Relaxed structures: amorphous B51Si32C17 at 1.956 g/cm³

A learned potential made each cell by melting and quenching, and DFT then relaxed it at 0 K.

A cell of the glass, at a fixed density (B50C17Si31), relaxed in r2SCAN+rVV10:
98
Lattice="11.11 0 0 0 11.11 0 0 0 11.11" pbc="T T T"
B 10.082 0.704 0.002
B 5.792 1.26 0.044
Si 7.549 6.322 0.104
B 3.114 4.365 0.474
B 5.067 2.89 0.605
B 2.015 3.066 0.72
B 7.457 1.894 0.821
Si 1.425 10.505 0.835
C 9.011 1.452 0.864
C 10.602 10.748 1.076
B 9.787 2.806 1.2
B 6.637 3.541 1.335
Si 2.439 8.392 1.338
Si 6.191 9.29 1.327
B 6.274 0.469 1.548
B 4.678 1.396 1.541
C 7.299 5.014 1.525
C 7.277 7.66 1.624
Si 2.658 1.237 1.693
B 2.246 4.443 1.918
B 10.108 9.723 1.941
B 9.549 0.704 2.116
B 8.792 4.971 2.084
C 9.562 6.338 2.127
B 8.734 7.628 2.104
B 11.014 6.143 2.194
B 6.63 6.304 2.195
B 5.284 2.863 2.413
B 1.894 2.849 2.529
C 9.509 3.612 2.5
C 1.135 5.394 2.512
B 6.993 2.266 2.569
Si 4.287 8.624 2.715
B 5.639 1.252 2.94
C 9.578 8.769 2.929
Si 1.415 7.154 3.217
Si 0.212 3.762 3.267
Si 4.888 6.376 3.254
B 8.471 2.658 3.424
Si 3.974 4.077 3.406
B 10.332 7.336 3.397
C 9.257 1.042 3.603
C 8.919 9.238 4.207
B 9.902 2.148 4.408
Si 5.803 0.141 4.544
Si 8.233 10.874 4.665
Si 3.875 9.764 4.798
B 10.051 6.613 5.041
B 10.925 3.27 5.171
B 9.375 8.247 5.197
C 4.147 4.185 5.339
B 10.333 4.951 5.512
Si 8.794 3.426 5.615
Si 4.429 6.021 5.557
Si 2.082 7.142 5.586
Si 2.23 11.081 5.844
Si 5.524 1.597 6.331
B 0.15 6.421 6.317
B 4.488 3.309 6.538
B 2.843 8.927 6.524
B 9.8 7.443 6.571
B 8.422 11.079 6.717
Si 0.845 2.853 6.894
B 5.48 6.853 7.03
B 8.667 1.81 7.053
Si 3.057 1.81 7.155
Si 9.772 9.43 7.201
B 6.99 10.424 7.364
B 7.199 1.054 7.526
Si 1.101 9.911 7.514
Si 0.28 5.007 7.631
Si 4.411 8.441 7.751
C 8.92 7.813 7.909
Si 6.959 7.858 7.932
B 5.229 3.398 8.098
C 6.038 9.567 8.088
B 7.705 2.484 8.303
Si 10.16 2.287 8.48
B 5.522 6.424 8.623
B 6.042 1.621 8.711
B 9.039 6.884 9.053
B 6.579 3.316 9.187
B 5.339 4.732 9.171
Si 3.514 1.332 9.478
Si 10.167 4.561 9.545
Si 1.382 0.134 9.631
B 5.648 10.13 9.56
C 5.312 0.587 9.73
C 10.939 1.275 9.922
B 6.278 7.472 10.009
C 8.963 5.876 10.052
B 5.225 6.029 10.236
Si 4.097 7.899 10.275
B 4.29 4.571 10.498
C 5.672 8.941 10.615
B 6.548 2.828 10.844
B 3.472 2.954 10.771
Si 0.187 3.007 10.949

A cell of the glass, at a fixed density (B52C17Si33), relaxed in r2SCAN+rVV10:
102
Lattice="11.2855 0 0 0 11.2855 0 0 0 11.2855" pbc="T T T"
Si 2.781 1.891 0.015
B 6.29 10.842 0.141
Si 10.342 7.592 0.346
B 4.967 6.31 0.381
Si 8.925 3.663 0.578
B 6.404 7.37 0.658
C 4.583 1.718 0.77
B 6.586 5.621 0.801
Si 8.366 10.797 0.823
Si 10.971 5.249 0.902
Si 2.174 4.841 1.414
B 3.591 6.399 1.49
Si 6.109 10.942 2.121
Si 7.34 4.333 2.202
B 4.909 1.338 2.316
Si 6.303 8.545 2.286
C 3.724 7.372 2.728
B 2.282 3.84 3.222
Si 10.619 5.386 3.213
B 4.506 8.579 3.225
Si 8.135 10.898 3.32
Si 6.293 2.56 3.39
B 3.95 1.089 3.687
B 2.82 2.398 3.827
B 7.41 7.941 3.794
Si 9.379 7.316 3.919
B 8.059 4.684 4.05
B 3.51 7.607 4.156
B 7.96 1.412 4.33
C 9.562 4.196 4.278
B 8.502 9.178 4.318
B 9.016 2.779 4.422
B 3.225 3.954 4.527
Si 1.256 5.093 4.615
B 7.567 6.596 4.837
C 4.167 0.222 4.971
Si 4.612 9.606 4.987
B 2.86 1.155 5.061
C 7.134 5.098 5.232
Si 5.68 3.967 5.261
B 7.538 8.268 5.521
C 3.962 4.775 5.589
Si 2.985 6.401 5.629
B 10.159 4.648 5.699
B 9.315 8.596 5.701
B 8.451 2.062 5.795
B 1.3 1.254 5.899
B 8.936 6.971 5.886
B 0.677 2.72 6.007
C 0.367 4.158 6.042
B 7.401 0.8 6.144
B 6.113 8.781 6.304
Si 5.319 0.957 6.373
B 7.83 5.558 6.578
C 9.439 5.629 6.633
Si 0.617 10.939 6.848
C 5.382 2.833 6.855
C 1.977 9.829 7.19
Si 10.069 9.544 7.3
B 3.447 10.044 7.337
B 8.316 1.877 7.407
Si 4.178 4.205 7.364
C 3.163 7.132 7.401
B 4.207 8.379 7.363
B 2.453 8.487 7.42
C 5.677 8.423 7.736
Si 8.345 11.053 7.66
C 4.464 11.213 7.762
Si 0.853 4.284 7.887
B 7.147 5.949 8.104
Si 0.957 1.767 8.199
Si 6.627 2.726 8.29
Si 10.137 5.663 8.381
C 2.684 4.541 8.505
B 5.491 5.521 8.62
B 3.431 6.018 8.593
Si 5.664 10.118 8.619
Si 9.821 1.525 8.709
B 6.201 7.337 8.743
B 4.12 1.057 8.799
B 7.938 7.235 9.135
Si 9.933 7.889 9.112
B 6.897 4.516 9.16
C 7.307 10.872 9.173
B 2.626 1.703 9.34
B 8.329 5.506 9.364
C 5.397 1.792 9.549
B 2.656 3.536 9.786
B 4.703 6.391 9.837
B 6.877 0.89 9.991
B 6.95 8.174 10.346
B 7.398 9.876 10.449
B 5.61 9.527 10.511
B 5.741 4.907 10.57
B 5.287 7.868 10.669
Si 8.697 1.555 10.845
B 7.588 4.749 10.763
Si 3.264 7.422 10.839
Si 4.796 3.186 10.87
B 5.436 0.984 10.984
Si 8.248 6.72 11.162
C 2.592 3.749 11.261

A cell of the glass, at a fixed density (B50C17Si31), relaxed in r2SCAN+rVV10:
98
Lattice="11.11 0 0 0 11.11 0 0 0 11.11" pbc="T T T"
B 10.241 8.38 0.091
Si 1.413 5.125 0.164
B 3.952 9.851 0.349
C 5.447 6.621 0.366
B 0.772 9.038 0.497
C 9.611 3.218 0.55
B 1.585 7.295 0.722
B 7.893 7.257 0.737
C 5.412 9.405 0.68
Si 9.585 1.327 0.848
B 4.621 7.964 0.763
Si 1.429 10.804 1.166
Si 0.293 3.262 1.347
B 8.663 5.812 1.349
B 9.496 7.479 1.276
B 9.568 4.445 1.618
B 3.126 7.577 1.63
B 11.034 8.137 1.668
B 3.302 10.701 1.736
B 0.4 1.253 1.78
Si 2.641 5.534 2.098
Si 4.837 6.258 2.124
C 8.269 7.133 2.193
Si 5.87 10.343 2.235
C 4.324 0.213 2.677
C 10.687 4.21 2.84
Si 2.967 8.97 3.063
Si 9.075 1.589 3.357
B 11.071 8.262 3.44
Si 0.869 5.316 3.733
Si 7.49 7.793 3.717
B 6.99 9.787 3.707
Si 0.279 1.012 3.79
B 9.768 3.456 3.844
B 5.618 6.927 3.787
Si 4.215 1.302 4.112
Si 5.071 8.948 4.196
B 1.514 8.575 4.375
Si 11.075 9.934 4.503
B 0.445 7.112 4.634
Si 7.449 0.349 4.781
B 5.962 1.901 4.86
B 10.009 8.055 4.973
Si 2.108 1.698 5.239
C 9.491 3.955 5.33
C 8.505 7.477 5.268
Si 4.663 6.603 5.453
C 6.324 3.129 5.569
Si 1.639 4.031 5.622
Si 8.857 5.734 5.998
B 1.634 7.585 5.955
B 1.445 9.412 5.974
B 10.775 3.872 6.238
B 2.792 6.319 6.23
Si 8.02 3.219 6.335
B 6.141 4.423 6.341
B 10.971 7.395 6.37
B 10.704 9.305 6.39
Si 5.261 8.665 6.491
B 8.253 0.355 6.781
Si 7.569 8.321 6.794
C 7.468 4.86 7.018
Si 1.775 11.081 6.98
C 10.209 6.26 7.23
B 2.531 4.995 7.263
B 0.843 8.452 7.275
B 9.951 1.174 7.387
C 8.501 1.769 7.367
B 9.831 10.454 7.358
Si 4.472 5.479 7.536
B 11.041 5.004 7.607
B 8.205 9.981 7.799
Si 11.108 2.849 8.069
B 7.725 5.597 8.291
C 7.618 7.178 8.257
Si 4.582 8.564 8.745
Si 9.371 6.973 8.793
B 10.441 0.278 8.853
B 9.143 1.758 8.869
Si 1.435 4.52 8.919
C 4.931 6.643 8.938
B 0.629 8.448 8.959
B 0.957 10.917 8.951
B 9.51 9.87 9.066
B 6.449 7.101 9.258
B 7.862 10.388 9.455
C 8.572 5.213 9.565
C 10.232 8.441 9.592
Si 9.284 3.544 9.91
B 9.066 0.345 10.085
B 3.19 9.163 10.115
B 1.575 9.916 10.136
B 1.718 8.264 10.21
Si 6.444 9.184 10.23
B 4.332 6.572 10.407
C 6.755 6.991 10.815
B 8.033 5.869 10.855
B 3.079 7.554 10.948

A cell of the glass, at a fixed density (B52C17Si33), relaxed in r2SCAN+rVV10:
102
Lattice="11.2855 0 0 0 11.2855 0 0 0 11.2855" pbc="T T T"
C 6.918 4.169 0.149
Si 10.079 10.812 0.054
C 3.242 10.29 0.191
B 4.82 6.281 0.286
C 5.49 3.571 0.392
C 2.872 4.024 0.4
B 6.535 8.127 0.363
Si 5.147 10.516 0.351
B 4.345 4.653 0.557
C 8.086 7.592 0.609
Si 0.801 0.707 0.682
B 5.269 2.045 0.747
Si 9.75 8.508 0.932
Si 11.234 3.484 0.954
Si 2.432 8.816 1.15
C 5.614 7.281 1.333
Si 2.749 2.567 1.456
B 2.328 10.828 1.459
Si 7.927 4.473 1.78
C 0.954 2.244 1.896
C 9.87 4.382 1.87
C 4.295 1.669 2.018
B 3.911 0.123 2.248
Si 7.285 6.765 2.19
C 5.092 10.26 2.207
Si 4.473 8.438 2.305
C 10.623 4.48 2.923
B 0.469 1.612 3.226
B 2.432 10.864 3.241
Si 7.759 2.63 3.276
Si 10.019 8.427 3.314
B 5.6 10.876 3.515
Si 5.606 1.636 3.553
Si 9.646 1.197 3.663
C 1.115 0.295 3.784
B 0.012 4.252 4.228
Si 10.765 10.461 4.224
Si 8.013 7.721 4.35
Si 4.174 8.435 4.629
B 10.843 2.53 4.819
B 3.438 10.429 4.757
B 8.999 2.576 4.999
B 9.92 7.108 4.961
B 9.761 4.033 5.142
B 5.299 10.37 5.125
B 0.928 5.19 5.277
B 10.494 5.521 5.406
Si 1.196 0.481 5.626
B 5.258 1.728 5.568
B 3.088 7.271 5.751
Si 6.273 8.538 5.852
Si 10.755 8.671 6.011
B 4.132 0.475 6.074
C 0.146 1.842 6.24
B 2.077 6.014 6.243
C 2.716 10.894 6.175
B 5.762 0.293 6.562
B 8.701 2.581 6.645
Si 6.689 2.387 6.869
B 0.669 5.214 6.898
Si 1.576 8.151 6.934
B 10.161 1.557 7.302
B 3.335 6.677 7.273
B 2.697 9.775 7.318
Si 0.522 3.231 7.542
B 6.168 7.734 7.79
B 1.573 6.303 7.896
Si 9.833 9.414 8.047
B 9.663 2.963 8.058
Si 4.524 0.153 8.162
B 6.558 0.685 8.199
B 9.326 0.16 8.318
B 4.708 6.805 8.404
C 3.616 9.922 8.577
Si 8.008 7.904 8.743
B 6.379 2.456 8.892
B 7.718 11.055 9.043
B 10.126 1.532 9.12
B 1.368 2.962 9.431
Si 4.663 8.591 9.423
B 5.358 1.263 9.565
B 9.703 3.492 9.597
B 7.145 9.572 9.562
Si 4.782 3.54 9.821
B 5.19 5.689 9.812
Si 0.23 9.685 9.764
Si 1.938 6.227 9.884
Si 2.406 10.766 9.867
B 8.844 0.588 10.03
B 0.255 1.811 10.04
B 7.102 1.147 10.143
B 3.911 6.83 10.077
B 1.926 1.443 10.177
Si 7.855 3.171 10.15
B 11.258 3.552 10.335
B 2.89 2.94 10.361
B 7.863 6.828 10.525
B 6.762 5.539 10.605
C 6.037 9.198 10.611
B 1.655 4.387 10.679
C 5.777 0.9 11.078
Si 0.613 7.826 11.16

A cell of the glass, at a fixed density (B50C17Si31), relaxed in r2SCAN+rVV10:
98
Lattice="11.11 0 0 0 11.11 0 0 0 11.11" pbc="T T T"
Si 4.917 7.646 0.119
B 7.168 1.48 0.182
C 3.878 0.549 0.425
B 10.196 1.123 0.379
B 8.515 0.212 0.566
Si 6.062 4.546 0.576
Si 0.758 0.052 0.86
B 8.738 1.949 1.032
Si 5.53 1.536 1.357
Si 9.232 5.311 1.393
C 5.385 6.212 1.383
Si 9.617 7.785 1.374
B 3.604 10.753 1.548
Si 1.003 8.784 1.555
C 5.599 3.438 2.111
Si 8.107 10.568 2.396
Si 4.566 4.942 2.639
C 8.688 8.816 2.639
B 5.831 6.754 2.687
C 6.212 0.431 2.782
B 8.486 2.308 2.751
C 3.564 9.98 2.789
B 2.672 8.758 2.98
B 6.799 3.188 3.275
B 8.736 0.78 3.746
B 7.098 1.471 3.675
Si 8.924 4.048 3.672
C 3.217 5.411 3.746
Si 5.069 10.477 3.696
B 9.052 8.342 3.9
B 5.887 6.954 4.265
Si 3.152 7.211 4.344
C 7.166 4.207 4.476
B 2.943 4.433 4.756
B 6.665 5.508 5.07
C 9.445 0.408 5.166
B 8.113 1.266 5.234
B 6.547 2.837 5.181
B 5.429 8.089 5.507
B 5.452 9.8 5.472
B 7.011 7.066 5.659
Si 8.995 7.79 5.764
B 2.885 3.452 6.021
Si 10.267 4.143 6.02
Si 4.704 2.522 6.125
Si 10.883 0.853 6.154
C 7.463 2.061 6.33
Si 9.044 10.102 6.476
Si 2.033 7.164 6.564
Si 1.114 2.736 6.691
B 6.566 5.932 6.913
Si 10.636 6.367 6.924
B 5.843 10.559 6.949
B 5.022 8.959 7.005
B 6.238 7.712 7.063
B 6.707 1.026 7.29
Si 2.919 5.036 7.301
B 4.961 0.982 7.43
Si 8.473 3.292 7.404
C 7.46 10.477 7.502
C 10.531 10.767 7.548
B 5.445 5.18 7.799
B 6.482 9.175 8.042
B 7.168 4.803 8.138
Si 3.325 8.638 8.081
B 5.843 1.967 8.582
B 8.025 0.133 8.834
B 9.746 0.293 8.842
B 5.927 3.732 8.808
B 0.34 10.759 8.751
C 4.408 1.195 8.921
Si 1.22 1.921 9.032
B 8.958 2.132 9.084
B 4.313 4.896 9.123
B 2.552 4.957 9.238
Si 9.778 6.207 9.276
B 7.26 1.574 9.525
Si 3.441 6.782 9.544
B 7.989 5.183 9.629
C 2.961 9.89 9.583
B 1.752 10.958 9.668
B 10.506 1.607 9.753
Si 3.882 2.765 9.761
B 3.894 0.105 9.954
Si 6.558 9.069 10.1
B 8.933 10.328 10.101
C 5.138 4.004 10.187
Si 8.85 8.254 10.306
B 10.51 11.001 10.319
B 1.641 4.077 10.373
B 7.321 11.034 10.423
C 2.217 2.627 10.512
B 9.798 2.756 10.778
B 8.09 2.916 10.759
Si 10.825 4.552 10.872
Si 2.75 8.587 10.998
B 2.289 1.103 11.069
C 7.818 4.595 11.089
